Relaxed structures from a DFT study of a free-standing (112) film of 8 cation layers cut from tetragonal (P42/nmc) ZrO2; indexed on a 3.6 × 3.6 × 5.2 Å cell, 2×1 cell, bare

They can include metastable forms, forms that only their symmetry keeps from distorting, and reference structures, such as a clean host or a free molecule. Many lattices were held, and may come from another functional. Learned potentials proposed many of the starting structures, and made any amorphous part.

A film (64 O and 32 Zr atoms), relaxed in r2SCAN+rVV10:
96
Lattice="10.1675 0 0 0 7.2749 0 0 0 27" pbc="T T F"
O 1.312 2.021 7.025
O 6.396 2.021 7.025
O 3.758 5.66 7.024
O 8.841 5.66 7.024
O 3.768 2.332 7.273
O 8.851 2.332 7.273
O 1.303 5.969 7.274
O 6.387 5.969 7.274
Zr 2.454 0.413 7.401
Zr 7.537 0.413 7.401
Zr 2.619 4.052 7.402
Zr 7.702 4.052 7.402
Zr 5.08 2.207 8.809
Zr 10.164 2.207 8.809
Zr 5.077 5.844 8.812
Zr 10.16 5.844 8.812
O 3.849 0.267 8.854
O 8.933 0.267 8.853
O 1.224 3.904 8.856
O 6.308 3.904 8.856
O 1.298 0.538 9.124
O 6.382 0.538 9.124
O 3.776 4.176 9.123
O 8.86 4.176 9.123
O 3.911 2.069 10.614
O 8.995 2.069 10.614
O 1.166 5.709 10.614
O 6.25 5.709 10.614
Zr 2.593 0.491 10.86
Zr 7.676 0.491 10.86
Zr 2.482 4.128 10.86
Zr 7.566 4.128 10.86
O 1.364 2.402 10.988
O 6.448 2.402 10.988
O 3.715 6.04 10.986
O 8.798 6.04 10.986
O 1.27 0.29 12.435
O 6.354 0.29 12.435
O 3.807 3.928 12.434
O 8.891 3.928 12.434
Zr 5.081 2.295 12.552
Zr 10.164 2.295 12.552
Zr 5.079 5.932 12.553
Zr 10.163 5.932 12.553
O 3.81 0.65 12.764
O 8.893 0.65 12.764
O 1.267 4.288 12.764
O 6.351 4.288 12.764
O 1.268 2.143 14.238
O 6.351 2.143 14.238
O 3.807 5.78 14.238
O 8.89 5.78 14.238
Zr 2.538 0.496 14.45
Zr 7.621 0.496 14.45
Zr 2.537 4.134 14.451
Zr 7.62 4.134 14.451
O 3.812 2.503 14.568
O 8.896 2.503 14.568
O 1.262 6.141 14.567
O 6.346 6.141 14.567
O 3.901 0.391 16.017
O 8.984 0.391 16.017
O 1.17 4.029 16.014
O 6.254 4.029 16.014
Zr 0.05 2.304 16.143
Zr 5.134 2.304 16.143
Zr 5.023 5.939 16.143
Zr 10.107 5.939 16.143
O 1.366 0.723 16.387
O 6.45 0.723 16.387
O 3.706 4.36 16.388
O 8.79 4.36 16.388
O 3.839 2.254 17.878
O 8.922 2.254 17.878
O 1.236 5.893 17.876
O 6.32 5.893 17.876
O 1.307 2.527 18.144
O 6.391 2.527 18.144
O 3.768 6.162 18.147
O 8.852 6.162 18.147
Zr 2.54 0.584 18.186
Zr 7.623 0.584 18.186
Zr 2.537 4.222 18.193
Zr 7.62 4.222 18.193
Zr 4.997 2.376 19.599
Zr 10.081 2.376 19.599
Zr 0.081 6.017 19.599
Zr 5.164 6.017 19.599
O 1.23 0.462 19.726
O 6.313 0.462 19.726
O 3.852 4.098 19.728
O 8.935 4.098 19.728
O 3.858 0.77 19.976
O 8.942 0.77 19.976
O 1.224 4.412 19.975
O 6.308 4.412 19.975

A film (64 O and 32 Zr atoms), relaxed in r2SCAN+rVV10:
96
Lattice="10.1675 0 0 0 7.2749 0 0 0 29.5" pbc="T T F"
O 1.888 3.186 6.996
O 6.802 2.153 7.934
O 9.18 5.431 8.15
O 4.06 5.938 8.172
Zr 2.666 4.1 8.319
O 6.758 5.943 8.483
O 1.572 6.01 8.46
Zr 2.923 0.263 8.636
Zr 7.731 0.554 8.574
O 9.193 2.239 8.603
Zr 7.918 3.935 8.567
O 3.79 2.18 8.676
Zr 0.124 5.793 9.835
Zr 5.336 5.79 9.899
O 1.361 3.772 9.953
O 6.452 3.833 10.032
O 1.482 0.727 10.15
O 9.044 0.162 10.162
O 6.493 0.683 10.215
O 4.001 0.121 10.312
Zr 5.015 2.282 10.289
Zr 0.001 2.211 10.368
O 8.962 4.191 10.408
O 3.963 4.27 10.388
O 1.116 5.747 11.735
O 3.671 2.144 11.815
O 6.205 5.764 11.807
O 8.76 2.098 11.859
Zr 2.515 4.131 11.969
Zr 2.484 0.428 12.065
Zr 7.571 0.407 12.085
Zr 7.563 4.096 12.065
O 1.177 2.435 12.221
O 6.235 2.434 12.2
O 3.52 5.993 12.438
O 8.644 5.988 12.379
O 1.17 0.295 13.656
O 6.264 0.306 13.673
O 3.775 3.893 13.67
O 8.863 3.884 13.679
Zr 5.029 5.918 13.801
Zr 10.118 5.91 13.786
Zr 5.029 2.284 13.88
Zr 10.129 2.268 13.91
O 3.719 0.699 13.993
O 8.816 0.665 14.004
O 1.25 4.308 13.983
O 6.343 4.301 13.989
O 1.248 2.135 15.525
O 6.322 2.142 15.519
O 8.944 5.743 15.516
O 3.848 5.778 15.505
Zr 2.535 4.175 15.598
Zr 7.635 4.156 15.627
Zr 2.545 0.532 15.724
Zr 7.636 0.524 15.709
O 3.802 2.56 15.829
O 8.89 2.55 15.839
O 6.4 6.137 15.835
O 1.326 6.148 15.852
O 9.146 0.449 17.071
O 4.023 0.456 17.129
O 1.322 4.008 17.287
O 6.431 4.01 17.309
Zr 5.101 2.348 17.443
Zr 0.012 6.012 17.444
Zr 5.094 6.037 17.425
Zr 10.151 2.312 17.539
O 6.461 0.68 17.702
O 3.906 4.345 17.651
O 8.994 4.298 17.695
O 1.384 0.698 17.772
O 8.704 2.173 19.122
O 3.704 2.254 19.101
Zr 2.498 4.231 19.141
Zr 7.649 4.161 19.22
O 8.666 6.321 19.197
O 6.172 5.762 19.293
O 3.622 6.282 19.346
O 1.016 5.715 19.359
O 6.213 2.611 19.477
Zr 7.332 0.653 19.61
O 1.137 2.671 19.555
Zr 2.374 0.651 19.674
O 8.873 4.263 20.834
Zr 4.749 2.511 20.942
O 3.473 4.206 20.906
Zr 4.934 5.894 20.934
Zr 9.745 6.177 20.873
O 0.928 0.434 21.049
O 5.911 0.502 21.027
Zr 10.001 2.345 21.189
O 8.608 0.504 21.337
O 3.489 1.011 21.358
O 5.863 4.294 21.574
O 0.615 3.268 22.504

A film (64 O and 32 Zr atoms), relaxed in r2SCAN+rVV10:
96
Lattice="10.1675 0 0 0 7.2749 0 0 0 28" pbc="T T F"
O 3.099 5.794 7.016
O 8.183 5.794 7.016
O 0.713 1.657 7.327
O 5.797 1.657 7.327
O 3.175 2.329 7.715
O 8.259 2.329 7.715
Zr 2.112 0.28 7.772
Zr 7.196 0.28 7.772
Zr 2.237 4.214 7.78
Zr 7.321 4.214 7.78
O 0.82 5.896 7.858
O 5.904 5.896 7.858
Zr 4.741 2.097 9.005
Zr 9.825 2.097 9.005
O 3.564 0.151 9.249
O 8.647 0.151 9.249
O 0.856 3.771 9.306
O 5.94 3.771 9.306
O 3.399 4.382 9.449
O 8.482 4.382 9.449
O 1.048 0.546 9.644
O 6.132 0.546 9.644
Zr 4.934 5.822 9.595
Zr 10.017 5.822 9.595
O 3.811 2.107 10.985
O 8.894 2.108 10.985
O 1.203 5.676 11.102
O 6.286 5.676 11.102
Zr 2.47 0.49 11.256
Zr 7.554 0.49 11.256
Zr 2.445 4.022 11.335
Zr 7.529 4.022 11.335
O 3.736 6.063 11.476
O 8.82 6.063 11.476
O 1.366 2.349 11.604
O 6.45 2.349 11.604
O 1.18 0.237 12.909
O 6.263 0.237 12.909
O 3.759 3.914 12.899
O 8.843 3.914 12.899
Zr 4.999 2.263 13.029
Zr 10.083 2.263 13.029
Zr 5.002 5.905 13.123
Zr 10.086 5.905 13.123
O 3.699 0.664 13.231
O 8.782 0.664 13.231
O 1.211 4.293 13.262
O 6.295 4.293 13.262
O 1.118 2.122 14.725
O 6.202 2.122 14.725
O 3.711 5.744 14.76
O 8.795 5.744 14.76
Zr 2.405 0.505 14.869
Zr 7.489 0.505 14.869
Zr 2.41 4.146 14.959
Zr 7.493 4.146 14.959
O 3.654 2.498 15.089
O 8.737 2.498 15.089
O 1.146 6.173 15.083
O 6.23 6.173 15.083
O 0.965 4.061 16.388
O 6.049 4.061 16.389
O 3.679 0.347 16.512
O 8.763 0.347 16.512
Zr 4.965 2.391 16.654
Zr 10.049 2.391 16.654
Zr 4.94 5.918 16.737
Zr 10.024 5.918 16.737
O 1.132 0.742 16.884
O 6.216 0.743 16.884
O 3.605 4.3 17.01
O 8.688 4.3 17.01
O 1.281 5.869 18.346
O 6.365 5.869 18.346
Zr 2.48 0.592 18.393
Zr 7.564 0.592 18.393
O 4.024 2.02 18.542
O 9.108 2.02 18.542
O 1.482 2.645 18.693
O 6.566 2.645 18.693
O 3.85 6.263 18.742
O 8.934 6.263 18.742
Zr 2.674 4.322 18.992
Zr 7.757 4.322 18.992
O 1.511 0.517 20.132
O 6.595 0.518 20.132
Zr 0.094 2.193 20.211
Zr 5.178 2.193 20.211
Zr 0.219 6.136 20.223
Zr 5.303 6.136 20.223
O 4.248 4.083 20.273
O 9.332 4.083 20.273
O 1.628 4.772 20.671
O 6.712 4.773 20.671
O 4.318 0.615 20.984
O 9.402 0.615 20.984

A film (64 O and 32 Zr atoms), relaxed in r2SCAN+rVV10:
96
Lattice="10.1675 0 0 0 7.2749 0 0 0 27.2" pbc="T T F"
O 3.822 5.737 7.022
O 8.905 5.737 7.022
O 0.976 1.376 7.059
O 6.059 1.376 7.059
O 1.365 5.852 7.218
O 6.449 5.852 7.218
Zr 2.541 0.244 7.493
Zr 7.625 0.244 7.493
Zr 2.63 4.155 7.46
Zr 7.714 4.155 7.46
O 3.479 2.249 7.564
O 8.562 2.249 7.564
O 0.831 3.758 8.383
O 5.914 3.758 8.383
Zr 0.093 1.917 8.821
Zr 5.177 1.917 8.821
Zr 0.068 5.722 8.796
Zr 5.152 5.722 8.796
O 3.881 0.136 9.129
O 8.964 0.136 9.129
O 3.365 4.548 9.241
O 8.449 4.548 9.241
O 1.362 0.204 9.251
O 6.446 0.204 9.251
O 3.881 2.27 10.635
O 8.964 2.271 10.635
O 0.78 5.139 10.676
O 5.864 5.139 10.676
O 1.34 2.376 10.771
O 6.424 2.376 10.771
Zr 2.635 0.57 10.944
Zr 7.718 0.57 10.944
Zr 2.596 4.033 11.101
Zr 7.68 4.033 11.101
O 3.319 6.011 11.536
O 8.403 6.011 11.536
O 0.775 0.246 11.997
O 5.859 0.246 11.997
Zr 0.071 2.197 12.48
Zr 5.154 2.197 12.48
Zr 0.074 5.715 12.601
Zr 5.157 5.715 12.601
O 3.875 3.873 12.791
O 8.959 3.873 12.791
O 3.316 1.131 12.866
O 8.4 1.131 12.866
O 1.335 3.995 12.894
O 6.419 3.995 12.894
O 0.774 1.641 14.336
O 5.858 1.641 14.336
O 3.877 6.052 14.308
O 8.961 6.052 14.308
O 1.333 6.175 14.412
O 6.417 6.175 14.412
Zr 2.615 4.333 14.601
Zr 7.699 4.333 14.601
Zr 2.614 0.574 14.722
Zr 7.697 0.574 14.722
O 3.316 2.526 15.207
O 8.4 2.526 15.207
O 0.778 4.036 15.668
O 5.862 4.036 15.668
Zr 0.054 6.013 16.102
Zr 5.137 6.013 16.102
Zr 0.093 2.202 16.258
Zr 5.177 2.202 16.258
O 3.883 0.397 16.433
O 8.966 0.397 16.433
O 3.321 4.91 16.526
O 8.405 4.91 16.526
O 1.339 0.501 16.566
O 6.423 0.501 16.566
O 3.905 2.569 17.952
O 8.988 2.569 17.952
O 0.823 5.501 17.962
O 5.907 5.501 17.962
O 1.34 2.637 18.072
O 6.424 2.637 18.072
Zr 2.636 0.857 18.381
Zr 7.72 0.857 18.381
Zr 2.612 4.326 18.408
Zr 7.695 4.326 18.408
O 3.373 6.291 18.822
O 8.456 6.291 18.822
O 0.942 0.524 19.642
O 6.026 0.524 19.642
Zr 0 2.527 19.708
Zr 5.084 2.527 19.708
Zr 0.09 5.894 19.743
Zr 5.173 5.894 19.743
O 3.909 4.196 19.986
O 8.993 4.196 19.986
O 3.521 1.395 20.143
O 8.605 1.395 20.143
O 1.283 4.31 20.178
O 6.366 4.31 20.178
